Relaxed surfaces of Na3RhAu2Sn3 (P-62m)

Miller indices refer to the conventional cell with roughly a = 7.5 Å, c = 4.2 Å. A slab's termination, or an adsorbate's site, needn't be the most stable one. Unless it was free, the lattice is the bulk crystal's, which may come from another functional.

A (10-11) slab (8 Au, 12 Na, 4 Rh and 12 Sn atoms), relaxed in r2SCAN with the first 14 atoms held:
36
Lattice="7.5468 0 0 3.7734 7.6161 0 0 0 27.9248" pbc="T T F"
Sn 0.952 1.595 11.612
Au 3.773 1.142 11.884
Na 3.06 4.015 12.443
Rh 7.547 4.015 12.443
Au 3.773 6.888 13.002
Sn 8.499 6.434 13.274
Na 6.017 1.741 13.804
Sn 5.642 5.019 14.121
Na 2.243 0.681 14.438
Sn 8.499 3.603 14.968
Au 3.773 3.149 15.239
Na 3.06 6.022 15.799
Rh 7.547 6.022 15.799
Au 7.547 1.28 16.358
Na 6.104 4.406 7.632
Sn 5.867 0.869 7.682
Sn 4.716 7.429 8.38
Au 7.485 6.972 8.606
Na 2.977 2.251 8.812
Rh 7.461 2.193 9.328
Au 3.776 5.061 9.61
Sn 8.504 4.588 9.88
Na 9.763 7.393 10.577
Sn 5.506 3.117 10.793
Na 6.039 6.314 11.129
Sn 4.793 0.853 16.427
Na 5.978 3.76 17.053
Sn 5.568 6.952 17.493
Na 2.107 2.617 17.923
Sn 8.574 5.543 18.374
Rh 3.884 0.351 18.734
Au 3.814 5.04 18.675
Na 6.872 0.396 19.298
Au 7.157 3.473 19.574
Sn 4.585 2.574 19.872
Na 6.118 5.995 20.574
